Relaxed structures from a DFT study of F at the Σ5 (210)[001] symmetric tilt grain boundary in fcc Rh

They can include metastable forms and reference structures, such as a clean host or a free molecule. Learned potentials proposed many of the starting structures, and made any amorphous part.

A bicrystal and its third vector (FRh150), relaxed in r2SCAN:
151
Lattice="9.5015 -4.2492 -0.0013 0 8.4984 0.0024 -0.0004 0.0074 26.3233" pbc="T T T"
Rh 6.652 -1.674 1.142
Rh 0.95 2.575 1.145
Rh 4.75 2.576 1.144
Rh 8.551 2.578 1.143
Rh 2.849 6.825 1.144
Rh 8.552 -3.396 1.788
Rh 2.851 0.853 1.788
Rh 6.65 0.853 1.785
Rh 0.952 5.102 1.788
Rh 4.75 5.102 1.788
Rh 4.751 -0.849 2.693
Rh 8.551 -0.849 2.697
Rh 2.851 3.4 2.697
Rh 6.649 3.402 2.694
Rh 0.951 7.649 2.696
Rh 6.651 -2.572 3.58
Rh 0.95 1.678 3.583
Rh 4.751 1.678 3.581
Rh 8.549 1.681 3.571
Rh 2.85 5.927 3.582
Rh 2.851 -0.004 4.377
Rh 6.651 -0.005 4.377
Rh 0.948 4.243 4.379
Rh 4.75 4.245 4.38
Rh 8.552 4.244 4.377
Rh 4.749 -1.71 5.248
Rh 8.553 -1.71 5.248
Rh 6.651 2.542 5.246
Rh 0.949 6.79 5.245
Rh 2.85 2.54 5.254
Rh 0.95 0.843 6.134
Rh 4.749 0.844 6.128
Rh 8.551 0.848 6.118
Rh 2.846 5.091 6.13
Rh 6.655 5.091 6.133
Rh 2.849 -0.843 6.912
Rh 6.657 -0.842 6.905
Rh 0.947 3.408 6.918
Rh 4.749 3.41 6.918
Rh 8.554 3.405 6.913
Rh 8.555 -2.544 7.801
Rh 2.85 1.712 7.798
Rh 6.651 1.716 7.79
Rh 0.946 5.963 7.794
Rh 4.752 5.96 7.795
Rh 0.947 0.004 8.669
Rh 4.751 0.01 8.655
Rh 8.55 0.009 8.659
Rh 2.844 4.258 8.673
Rh 6.653 4.254 8.669
Rh 6.636 -1.682 9.448
Rh 0.954 2.569 9.482
Rh 4.752 2.576 9.469
Rh 8.552 2.572 9.467
Rh 2.858 6.822 9.46
Rh 2.867 0.848 10.336
Rh 6.634 0.888 10.334
Rh 4.752 5.107 10.342
Rh 8.554 -3.409 10.375
Rh 0.955 5.103 10.366
Rh 8.467 -0.828 11.105
Rh 0.954 7.616 11.247
Rh 4.764 -0.832 11.252
Rh 2.851 3.407 11.269
Rh 6.647 3.411 11.269
Rh 6.629 -2.571 11.924
Rh 1.038 1.576 11.909
Rh 4.742 1.689 11.922
Rh 8.536 1.684 11.923
Rh 2.903 5.96 11.902
F 9.1 -1.221 13.121
Rh 2.889 -0.032 13.117
Rh 6.554 0.076 13.12
Rh 4.754 4.249 13.12
Rh 8.545 4.198 13.118
Rh 1.138 4.6 13.123
Rh 6.628 -2.559 14.312
Rh 1.041 1.589 14.331
Rh 4.743 1.7 14.318
Rh 8.537 1.694 14.318
Rh 2.903 5.971 14.339
Rh 4.764 -0.823 14.986
Rh 2.853 3.417 14.975
Rh 6.647 3.421 14.972
Rh 0.953 7.627 14.992
Rh 8.466 -0.817 15.135
Rh 8.554 -3.399 15.86
Rh 2.867 0.859 15.905
Rh 6.634 0.898 15.907
Rh 0.956 5.113 15.879
Rh 4.753 5.116 15.9
Rh 6.636 -1.671 16.789
Rh 0.954 2.58 16.76
Rh 4.753 2.586 16.773
Rh 8.552 2.583 16.776
Rh 2.858 6.833 16.782
Rh 0.947 0.015 17.569
Rh 4.751 0.021 17.585
Rh 8.55 0.02 17.581
Rh 2.845 4.27 17.569
Rh 6.653 4.265 17.572
Rh 8.555 -2.533 18.435
Rh 2.85 1.723 18.443
Rh 0.946 5.974 18.45
Rh 4.753 5.971 18.447
Rh 6.652 1.727 18.452
Rh 2.849 -0.832 19.325
Rh 6.657 -0.83 19.333
Rh 0.947 3.419 19.324
Rh 4.75 3.422 19.324
Rh 8.554 3.417 19.329
Rh 0.951 0.854 20.107
Rh 4.75 0.856 20.114
Rh 8.551 0.86 20.123
Rh 2.846 5.102 20.111
Rh 6.655 5.103 20.108
Rh 4.749 -1.699 20.989
Rh 8.553 -1.699 20.99
Rh 2.85 2.552 20.988
Rh 6.651 2.553 20.995
Rh 0.949 6.802 20.997
Rh 2.851 0.007 21.862
Rh 6.651 0.007 21.862
Rh 0.948 4.254 21.864
Rh 4.75 4.256 21.861
Rh 8.551 4.256 21.865
Rh 6.651 -2.56 22.656
Rh 0.95 1.689 22.658
Rh 4.751 1.69 22.661
Rh 8.549 1.693 22.671
Rh 2.85 5.938 22.66
Rh 4.751 -0.838 23.544
Rh 8.551 -0.837 23.542
Rh 2.851 3.412 23.544
Rh 6.649 3.414 23.547
Rh 0.951 7.661 23.545
Rh 8.551 -3.383 24.449
Rh 2.851 0.866 24.454
Rh 6.65 0.865 24.457
Rh 0.952 5.114 24.456
Rh 4.75 5.115 24.453
Rh 6.652 -1.662 25.095
Rh 0.951 2.588 25.097
Rh 4.75 2.589 25.098
Rh 8.551 2.59 25.099
Rh 2.849 6.837 25.098
Rh 0.947 0.028 26.283
Rh 4.748 0.023 26.283
Rh 8.551 0.023 26.283
Rh 2.85 4.273 26.283
Rh 6.651 4.276 26.283

A bicrystal and its third vector (Rh150), relaxed in r2SCAN:
150
Lattice="9.5015 -4.2492 0 0 8.4984 0 0 0 26.2492" pbc="T T T"
Rh 6.651 -1.676 1.144
Rh 0.95 2.574 1.144
Rh 4.751 2.574 1.144
Rh 8.551 2.574 1.144
Rh 2.85 6.823 1.144
Rh 8.551 -3.398 1.788
Rh 2.85 0.851 1.788
Rh 6.651 0.851 1.788
Rh 0.95 5.1 1.788
Rh 4.751 5.1 1.788
Rh 4.751 -0.851 2.696
Rh 8.551 -0.851 2.696
Rh 2.85 3.398 2.696
Rh 6.651 3.398 2.696
Rh 0.95 7.647 2.696
Rh 6.651 -2.574 3.582
Rh 0.95 1.675 3.582
Rh 4.751 1.675 3.582
Rh 8.551 1.675 3.582
Rh 2.85 5.924 3.582
Rh 2.85 -0.007 4.378
Rh 6.651 -0.007 4.378
Rh 0.95 4.242 4.378
Rh 4.751 4.242 4.378
Rh 8.551 4.242 4.378
Rh 4.751 -1.711 5.248
Rh 8.551 -1.711 5.248
Rh 2.85 2.539 5.248
Rh 6.651 2.539 5.248
Rh 0.95 6.788 5.248
Rh 0.95 0.843 6.132
Rh 4.751 0.843 6.132
Rh 8.551 0.843 6.132
Rh 2.85 5.092 6.132
Rh 6.651 5.092 6.132
Rh 2.85 -0.843 6.912
Rh 6.651 -0.843 6.912
Rh 0.95 3.406 6.912
Rh 4.751 3.406 6.912
Rh 8.551 3.406 6.912
Rh 8.551 -2.538 7.796
Rh 2.85 1.711 7.796
Rh 6.651 1.711 7.796
Rh 0.95 5.96 7.796
Rh 4.751 5.96 7.796
Rh 0.95 0.007 8.667
Rh 4.751 0.007 8.667
Rh 8.551 0.007 8.667
Rh 2.85 4.256 8.667
Rh 6.651 4.256 8.667
Rh 6.651 -1.675 9.462
Rh 0.95 2.574 9.462
Rh 4.751 2.574 9.462
Rh 8.551 2.574 9.462
Rh 2.85 6.823 9.462
Rh 8.551 -3.397 10.348
Rh 2.85 0.853 10.348
Rh 6.651 0.853 10.348
Rh 0.95 5.102 10.348
Rh 4.751 5.102 10.348
Rh 4.751 -0.851 11.256
Rh 8.551 -0.851 11.256
Rh 2.85 3.399 11.256
Rh 6.651 3.399 11.256
Rh 0.95 7.648 11.256
Rh 6.651 -2.573 11.9
Rh 0.95 1.676 11.9
Rh 4.751 1.676 11.9
Rh 8.551 1.676 11.9
Rh 2.85 5.925 11.9
Rh 2.85 -0.008 13.085
Rh 6.651 -0.008 13.085
Rh 0.95 4.241 13.085
Rh 4.751 4.241 13.085
Rh 8.551 4.241 13.085
Rh 6.651 -2.574 14.269
Rh 0.95 1.676 14.269
Rh 4.751 1.676 14.269
Rh 8.551 1.676 14.269
Rh 2.85 5.925 14.269
Rh 4.751 -0.851 14.913
Rh 8.551 -0.851 14.913
Rh 2.85 3.398 14.913
Rh 6.651 3.398 14.913
Rh 0.95 7.647 14.913
Rh 8.551 -3.398 15.821
Rh 2.85 0.851 15.821
Rh 6.651 0.851 15.821
Rh 0.95 5.101 15.821
Rh 4.751 5.101 15.821
Rh 6.651 -1.675 16.706
Rh 0.95 2.574 16.706
Rh 4.751 2.574 16.706
Rh 8.551 2.574 16.706
Rh 2.85 6.823 16.706
Rh 0.95 0.007 17.502
Rh 4.751 0.007 17.502
Rh 8.551 0.007 17.502
Rh 2.85 4.256 17.502
Rh 6.651 4.256 17.502
Rh 8.551 -2.539 18.373
Rh 2.85 1.711 18.373
Rh 6.651 1.711 18.373
Rh 0.95 5.96 18.373
Rh 4.751 5.96 18.373
Rh 2.85 -0.843 19.256
Rh 6.651 -0.843 19.256
Rh 0.95 3.407 19.256
Rh 4.751 3.407 19.256
Rh 8.551 3.407 19.256
Rh 0.95 0.843 20.037
Rh 4.751 0.843 20.037
Rh 8.551 0.843 20.037
Rh 2.85 5.092 20.037
Rh 6.651 5.092 20.037
Rh 4.751 -1.711 20.92
Rh 8.551 -1.711 20.92
Rh 2.85 2.538 20.92
Rh 6.651 2.538 20.92
Rh 0.95 6.788 20.92
Rh 2.85 -0.007 21.791
Rh 6.651 -0.007 21.791
Rh 0.95 4.242 21.791
Rh 4.751 4.242 21.791
Rh 8.551 4.242 21.791
Rh 6.651 -2.574 22.587
Rh 0.95 1.675 22.587
Rh 4.751 1.675 22.587
Rh 8.551 1.675 22.587
Rh 2.85 5.924 22.587
Rh 4.751 -0.853 23.472
Rh 8.551 -0.853 23.472
Rh 2.85 3.397 23.472
Rh 6.651 3.397 23.472
Rh 0.95 7.646 23.472
Rh 8.551 -3.399 24.381
Rh 2.85 0.851 24.381
Rh 6.651 0.851 24.381
Rh 0.95 5.1 24.381
Rh 4.751 5.1 24.381
Rh 6.651 -1.676 25.024
Rh 0.95 2.573 25.024
Rh 4.751 2.573 25.024
Rh 8.551 2.573 25.024
Rh 2.85 6.823 25.024
Rh 0.95 0.008 26.209
Rh 4.751 0.008 26.209
Rh 8.551 0.008 26.209
Rh 2.85 4.257 26.209
Rh 6.651 4.257 26.209

A bicrystal and its third vector (Rh30), relaxed in r2SCAN:
{"group": "Cmc2_1", "cell": {"a": 3.801, "b": 8.498, "c": 26.248}, "sites": [["Rh", "4a", 0, 0.051, 0.9533], ["Rh", "4a", 0, 0.0519, 0.6364], ["Rh", "4a", 0, 0.0537, 0.0436], ["Rh", "4a", 0, 0.0545, 0.3604], ["Rh", "4a", 0, 0.1497, 0.7336], ["Rh", "4a", 0, 0.1522, 0.2633], ["Rh", "4a", 0, 0.2477, 0.8302], ["Rh", "4a", 0, 0.2497, 0.4986], ["Rh", "4a", 0, 0.2502, 0.1667], ["Rh", "4a", 0, 0.3487, 0.9289], ["Rh", "4a", 0, 0.3496, 0.6027], ["Rh", "4a", 0, 0.3507, 0.0681], ["Rh", "4a", 0, 0.3517, 0.3942], ["Rh", "4a", 0, 0.4502, 0.6999], ["Rh", "4a", 0, 0.4526, 0.297]]}
